Relaxed crystal structures

Li5Ni3N3 (P-62m), relaxed in r2SCAN:
{"group": "P-62m", "cell": {"a": 6.48, "c": 3.439}, "sites": [["Li", "2c", "1/3", "2/3", 0], ["Li", "3f", 0.2636, 0, 0], ["Ni", "3g", 0.6335, 0, 0.5], ["N", "3f", 0.6342, 0, 0]]}

Ca2CuNiN2 (Pmmm), relaxed in r2SCAN:
{"group": "Pmmm", "cell": {"a": 3.515, "b": 3.689, "c": 6.88}, "sites": [["Ca", "2q", 0, 0, 0.2491], ["Cu", "1f", 0.5, 0.5, 0], ["Ni", "1h", 0.5, 0.5, 0.5], ["N", "1b", 0.5, 0, 0], ["N", "1g", 0, 0.5, 0.5]]}

ScTi2N2 (C2/m), relaxed in r2SCAN:
{"group": "C2/m", "cell": {"a": 10.447, "b": 3.097, "c": 8.065, "beta": 111.19}, "sites": [["Sc", "4i", 0.3355, 0, 0.4023], ["Ti", "4i", 0.6463, 0, 0.053], ["Ti", "4i", 0.0287, 0, 0.2625], ["N", "2a", 0, 0, 0], ["N", "2c", 0, 0, 0.5], ["N", "4i", 0.6697, 0, 0.3222]]}
